Relaxed structures from a DFT study of the etch step (*Si)2Si(OH)2 + H2O(g) → (*Si)Si(OH)3 + *SiH (H2O breaking the Si-Si back bond; once the site has reacted with 1 H2O) on Si(100)-(2×1), with one H on each dimer atom

They can include metastable forms and reference structures, such as a clean host or a free molecule. Learned potentials proposed many of the starting structures, and made any amorphous part.

A slab (H28O3Si56), relaxed in r2SCAN+rVV10 with the first 32 atoms held:
87
Lattice="10.8715 0 0 0 10.8715 0 0 0 25" pbc="T T F"
H 0.806 0.806 6.005
H 6.239 0.804 6
H 1.912 1.912 6.005
H 7.35 1.914 6
H 3.524 3.524 6.005
H 8.957 3.522 6
H 4.63 4.63 6.005
H 10.068 4.632 6
H 0.804 6.239 6
H 6.242 6.242 6.005
H 7.348 7.348 6.005
H 1.914 7.35 6
H 3.522 8.957 6
H 8.959 8.959 6.005
H 4.632 10.068 6
H 10.066 10.066 6.005
Si 0 0 6.928
Si 5.436 0 6.928
Si 2.718 2.718 6.928
Si 8.154 2.718 6.928
Si 0 5.436 6.928
Si 5.436 5.436 6.928
Si 2.718 8.154 6.928
Si 8.154 8.154 6.928
Si 4.077 1.359 8.287
Si 9.513 1.359 8.287
Si 1.359 4.077 8.287
Si 6.795 4.077 8.287
Si 4.077 6.795 8.287
Si 9.513 6.795 8.287
Si 1.359 9.513 8.287
Si 6.795 9.513 8.287
Si 8.132 0.021 9.642
Si 5.461 2.692 9.644
Si 10.868 2.734 9.643
Si 8.159 5.421 9.641
Si 2.691 5.463 9.646
Si 0.024 8.131 9.644
Si 5.418 8.157 9.645
Si 2.734 10.864 9.641
Si 4.076 4.077 10.914
Si 9.514 9.512 10.919
Si 1.385 1.38 10.958
Si 9.519 4.087 11.037
Si 6.771 6.769 10.96
Si 4.067 9.505 11.042
Si 6.796 1.356 11.082
Si 1.357 6.799 11.089
Si 0.009 0.002 12.236
Si 8.149 8.149 12.235
Si 2.756 2.758 12.292
Si 5.394 5.396 12.294
Si 8.19 2.733 12.438
Si 5.421 10.836 12.443
Si 10.844 5.433 12.46
Si 2.721 8.18 12.469
Si 9.587 1.291 13.707
Si 4.019 1.384 13.722
Si 1.403 4.031 13.729
Si 6.775 4.135 13.72
Si 4.14 6.758 13.738
Si 9.441 6.882 13.728
Si 6.863 9.437 13.712
Si 1.275 9.587 13.736
Si 0.503 2.212 14.932
Si 7.658 5.949 14.949
Si 8.652 10.374 14.913
Si 2.207 0.502 14.954
Si 5.606 2.553 15
Si 5.95 7.656 14.954
Si 10.348 8.68 14.951
Si 2.616 5.554 15.066
H 6.602 1.554 15.482
O 1.577 6.694 15.617
H 0.116 2.57 16.334
H 5.057 3.114 16.275
H 8.036 5.568 16.344
H 8.278 10.75 16.309
H 2.578 0.14 16.354
H 3.863 4.161 16.38
H 1.056 6.386 16.39
H 5.585 8.035 16.35
H 10.624 8.388 16.383
O 3.191 4.851 16.452
H 0.027 4.583 17.616
H 1.531 4.863 17.693
O 0.664 5.287 17.772

A slab (H28O3Si56), relaxed in r2SCAN+rVV10 with the first 32 atoms held:
87
Lattice="10.8715 0 0 0 10.8715 0 0 0 25" pbc="T T F"
H 0.806 0.806 6.005
H 6.239 0.804 6
H 1.912 1.912 6.005
H 7.35 1.914 6
H 3.524 3.524 6.005
H 8.957 3.522 6
H 4.63 4.63 6.005
H 10.068 4.632 6
H 0.804 6.239 6
H 6.242 6.242 6.005
H 7.348 7.348 6.005
H 1.914 7.35 6
H 3.522 8.957 6
H 8.959 8.959 6.005
H 4.632 10.068 6
H 10.066 10.066 6.005
Si 0 0 6.928
Si 5.436 0 6.928
Si 2.718 2.718 6.928
Si 8.154 2.718 6.928
Si 0 5.436 6.928
Si 5.436 5.436 6.928
Si 2.718 8.154 6.928
Si 8.154 8.154 6.928
Si 4.077 1.359 8.287
Si 9.513 1.359 8.287
Si 1.359 4.077 8.287
Si 6.795 4.077 8.287
Si 4.077 6.795 8.287
Si 9.513 6.795 8.287
Si 1.359 9.513 8.287
Si 6.795 9.513 8.287
Si 8.131 0.022 9.643
Si 5.46 2.692 9.645
Si 10.87 2.733 9.644
Si 8.16 5.42 9.639
Si 2.692 5.462 9.646
Si 0.023 8.131 9.643
Si 5.418 8.158 9.645
Si 2.734 10.866 9.642
Si 4.075 4.075 10.916
Si 9.514 9.513 10.917
Si 1.389 1.384 10.963
Si 9.515 4.083 11.034
Si 6.773 6.768 10.958
Si 4.069 9.508 11.042
Si 6.794 1.355 11.084
Si 1.358 6.798 11.088
Si 0.011 0.001 12.234
Si 8.147 8.151 12.233
Si 2.759 2.76 12.304
Si 5.403 5.389 12.291
Si 8.187 2.734 12.439
Si 5.413 10.844 12.449
Si 10.837 5.433 12.452
Si 2.723 8.182 12.465
Si 9.584 1.287 13.702
Si 4.029 1.399 13.744
Si 1.384 4.031 13.727
Si 6.767 4.123 13.728
Si 4.145 6.755 13.723
Si 9.441 6.883 13.722
Si 6.861 9.441 13.71
Si 1.28 9.589 13.734
Si 0.499 2.202 14.93
Si 7.66 5.943 14.939
Si 5.954 7.651 14.944
Si 10.351 8.68 14.944
Si 8.653 10.371 14.913
Si 2.211 0.503 14.954
Si 5.624 2.543 15.04
Si 2.618 5.545 15.03
H 6.657 1.518 15.375
O 1.65 6.733 15.626
H 0.103 2.549 16.333
H 5.131 3.059 16.34
O 3.203 4.655 16.307
H 8.038 5.573 16.339
H 1.059 6.404 16.334
H 5.583 8.019 16.345
H 8.286 10.743 16.311
H 2.565 0.136 16.357
H 10.628 8.377 16.375
H 3.912 5.046 16.827
H 10.639 4.591 17.383
H 1.294 4.597 17.467
O 0.517 5.162 17.575

A slab (H28O3Si56), relaxed in r2SCAN+rVV10 with the first 32 atoms held:
87
Lattice="10.8715 0 0 0 10.8715 0 0 0 25" pbc="T T F"
H 0.806 0.806 6.005
H 6.239 0.804 6
H 1.912 1.912 6.005
H 7.35 1.914 6
H 3.524 3.524 6.005
H 8.957 3.522 6
H 4.63 4.63 6.005
H 10.068 4.632 6
H 0.804 6.239 6
H 6.242 6.242 6.005
H 7.348 7.348 6.005
H 1.914 7.35 6
H 3.522 8.957 6
H 8.959 8.959 6.005
H 4.632 10.068 6
H 10.066 10.066 6.005
Si 0 0 6.928
Si 5.436 0 6.928
Si 2.718 2.718 6.928
Si 8.154 2.718 6.928
Si 0 5.436 6.928
Si 5.436 5.436 6.928
Si 2.718 8.154 6.928
Si 8.154 8.154 6.928
Si 4.077 1.359 8.287
Si 9.513 1.359 8.287
Si 1.359 4.077 8.287
Si 6.795 4.077 8.287
Si 4.077 6.795 8.287
Si 9.513 6.795 8.287
Si 1.359 9.513 8.287
Si 6.795 9.513 8.287
Si 8.132 0.022 9.642
Si 5.459 2.693 9.644
Si 10.868 2.736 9.645
Si 8.164 5.419 9.641
Si 2.689 5.462 9.646
Si 0.022 8.129 9.643
Si 5.421 8.156 9.643
Si 2.732 10.869 9.643
Si 4.073 4.075 10.915
Si 9.511 9.51 10.918
Si 1.388 1.389 10.965
Si 9.521 4.086 11.044
Si 6.778 6.768 10.956
Si 4.068 9.505 11.034
Si 6.799 1.36 11.081
Si 1.349 6.791 11.088
Si 0.003 0.006 12.228
Si 8.152 8.146 12.239
Si 2.752 2.772 12.311
Si 5.405 5.389 12.282
Si 8.19 2.735 12.446
Si 2.717 8.175 12.449
Si 5.422 10.838 12.433
Si 10.838 5.434 12.477
Si 9.593 1.293 13.711
Si 4.023 1.38 13.718
Si 6.772 4.138 13.728
Si 4.143 6.757 13.705
Si 9.421 6.869 13.748
Si 6.86 9.442 13.705
Si 1.272 9.582 13.713
Si 1.386 4.031 13.766
Si 2.212 0.486 14.937
Si 5.936 7.663 14.933
Si 10.338 8.683 14.935
Si 8.647 10.38 14.912
Si 0.507 2.191 14.96
Si 5.627 2.524 14.995
Si 7.63 5.952 14.975
Si 2.681 5.515 15.064
H 6.642 1.514 15.41
O 1.584 6.604 15.683
H 2.587 0.1 16.332
H 5.109 3.03 16.304
H 1.949 7.288 16.255
H 5.541 8.049 16.321
H 8.283 10.743 16.313
H 0.132 2.485 16.37
H 4.058 4.236 16.361
O 3.342 4.88 16.425
H 7.953 5.592 16.379
H 10.656 8.397 16.363
H 0.202 5.73 16.603
O 10.41 5.14 16.992
H 0.053 4.543 17.542

A slab (H28O3Si56), relaxed in r2SCAN+rVV10 with the first 32 atoms held:
87
Lattice="10.8715 0 0 0 10.8715 0 0 0 25" pbc="T T F"
H 0.806 0.806 6.005
H 6.239 0.804 6
H 1.912 1.912 6.005
H 7.35 1.914 6
H 3.524 3.524 6.005
H 8.957 3.522 6
H 4.63 4.63 6.005
H 10.068 4.632 6
H 0.804 6.239 6
H 6.242 6.242 6.005
H 7.348 7.348 6.005
H 1.914 7.35 6
H 3.522 8.957 6
H 8.959 8.959 6.005
H 4.632 10.068 6
H 10.066 10.066 6.005
Si 0 0 6.928
Si 5.436 0 6.928
Si 2.718 2.718 6.928
Si 8.154 2.718 6.928
Si 0 5.436 6.928
Si 5.436 5.436 6.928
Si 2.718 8.154 6.928
Si 8.154 8.154 6.928
Si 4.077 1.359 8.287
Si 9.513 1.359 8.287
Si 1.359 4.077 8.287
Si 6.795 4.077 8.287
Si 4.077 6.795 8.287
Si 9.513 6.795 8.287
Si 1.359 9.513 8.287
Si 6.795 9.513 8.287
Si 8.127 0.026 9.644
Si 5.459 2.694 9.646
Si 10.87 2.734 9.645
Si 8.162 5.418 9.641
Si 2.693 5.461 9.647
Si 0.021 8.131 9.64
Si 5.422 8.153 9.645
Si 2.735 10.867 9.639
Si 4.074 4.076 10.923
Si 9.508 9.509 10.913
Si 1.392 1.384 10.961
Si 9.516 4.081 11.04
Si 6.773 6.76 10.963
Si 4.078 9.516 11.03
Si 6.793 1.361 11.089
Si 1.351 6.797 11.082
Si 0.001 0.005 12.221
Si 8.149 8.146 12.234
Si 2.76 2.756 12.31
Si 5.399 5.388 12.305
Si 2.718 8.195 12.435
Si 8.176 2.746 12.451
Si 10.841 5.432 12.458
Si 5.415 10.843 12.451
Si 9.582 1.288 13.697
Si 1.393 4.035 13.735
Si 4.129 6.79 13.702
Si 9.429 6.866 13.727
Si 6.865 9.438 13.711
Si 1.278 9.594 13.71
Si 4.034 1.397 13.752
Si 6.751 4.121 13.763
Si 2.206 0.502 14.946
Si 0.494 2.203 14.925
Si 5.941 7.659 14.943
Si 10.354 8.669 14.924
Si 8.661 10.369 14.915
Si 5.68 2.468 15.049
Si 2.75 5.45 15.032
Si 7.643 5.948 14.961
H 6.732 1.406 15.122
O 1.639 6.316 15.926
O 3.766 4.656 16.043
H 0.071 2.54 16.323
H 1.925 7.153 16.303
H 5.558 8.045 16.335
H 10.702 8.35 16.341
H 8.312 10.728 16.321
H 2.548 0.118 16.35
H 8.026 5.598 16.361
H 5.347 2.776 16.456
H 3.304 4.255 16.806
H 1.385 4.882 17.526
H 1.252 3.395 17.858
O 1.849 4.144 17.947

A slab (H28O3Si56), relaxed in r2SCAN+rVV10 with the first 32 atoms held:
87
Lattice="10.8715 0 0 0 10.8715 0 0 0 25" pbc="T T F"
H 0.806 0.806 6.006
H 6.239 0.804 6
H 1.912 1.912 6.006
H 7.35 1.914 6
H 3.524 3.524 6.006
H 8.957 3.522 6
H 4.63 4.63 6.006
H 10.068 4.632 6
H 0.804 6.239 6
H 6.242 6.242 6.006
H 7.348 7.348 6.006
H 1.914 7.35 6
H 3.522 8.957 6
H 8.959 8.959 6.006
H 4.632 10.068 6
H 10.066 10.066 6.006
Si 0 0 6.928
Si 5.436 0 6.928
Si 2.718 2.718 6.928
Si 8.154 2.718 6.928
Si 0 5.436 6.928
Si 5.436 5.436 6.928
Si 2.718 8.154 6.928
Si 8.154 8.154 6.928
Si 4.077 1.359 8.287
Si 9.513 1.359 8.287
Si 1.359 4.077 8.287
Si 6.795 4.077 8.287
Si 4.077 6.795 8.287
Si 9.513 6.795 8.287
Si 1.359 9.513 8.287
Si 6.795 9.513 8.287
Si 8.131 0.021 9.641
Si 0.001 2.735 9.65
Si 5.449 2.692 9.646
Si 8.177 5.414 9.622
Si 2.692 5.457 9.647
Si 0.026 8.12 9.642
Si 5.414 8.17 9.641
Si 2.728 0.007 9.666
Si 4.08 4.088 10.932
Si 6.817 6.793 10.907
Si 9.523 9.514 10.906
Si 1.4 1.426 11.005
Si 9.51 4.074 11.035
Si 6.78 1.349 11.077
Si 1.344 6.775 11.093
Si 4.054 9.494 11.064
Si 5.475 5.42 12.217
Si 8.155 8.162 12.229
Si 0.017 10.866 12.222
Si 8.175 2.715 12.43
Si 2.76 2.829 12.385
Si 10.816 5.42 12.47
Si 2.707 8.134 12.483
Si 5.404 10.845 12.459
Si 9.539 1.231 13.676
Si 6.779 4.14 13.694
Si 4.21 6.73 13.665
Si 9.42 6.872 13.727
Si 6.833 9.416 13.711
Si 1.274 9.57 13.725
Si 4.019 1.4 13.762
Si 1.298 4.034 13.834
H 3.565 5.629 14.43
Si 0.426 2.12 14.909
Si 10.32 8.685 14.925
Si 8.604 10.355 14.917
Si 2.19 0.483 14.953
Si 5.504 2.699 15.035
Si 7.651 5.937 14.956
Si 5.941 7.63 14.952
O 1.948 6.804 15.731
H 6.439 1.803 15.777
Si 1.556 5.213 15.861
H 4.817 3.496 16.096
H 0.03 2.426 16.32
H 1.439 7.371 16.323
H 5.54 8.018 16.334
H 8.256 10.752 16.313
H 2.531 0.117 16.359
H 8.009 5.556 16.352
H 10.642 8.372 16.353
O 0.041 5.276 16.494
H 3.35 4.107 16.681
O 2.467 4.393 16.939
H 10.566 4.455 16.854
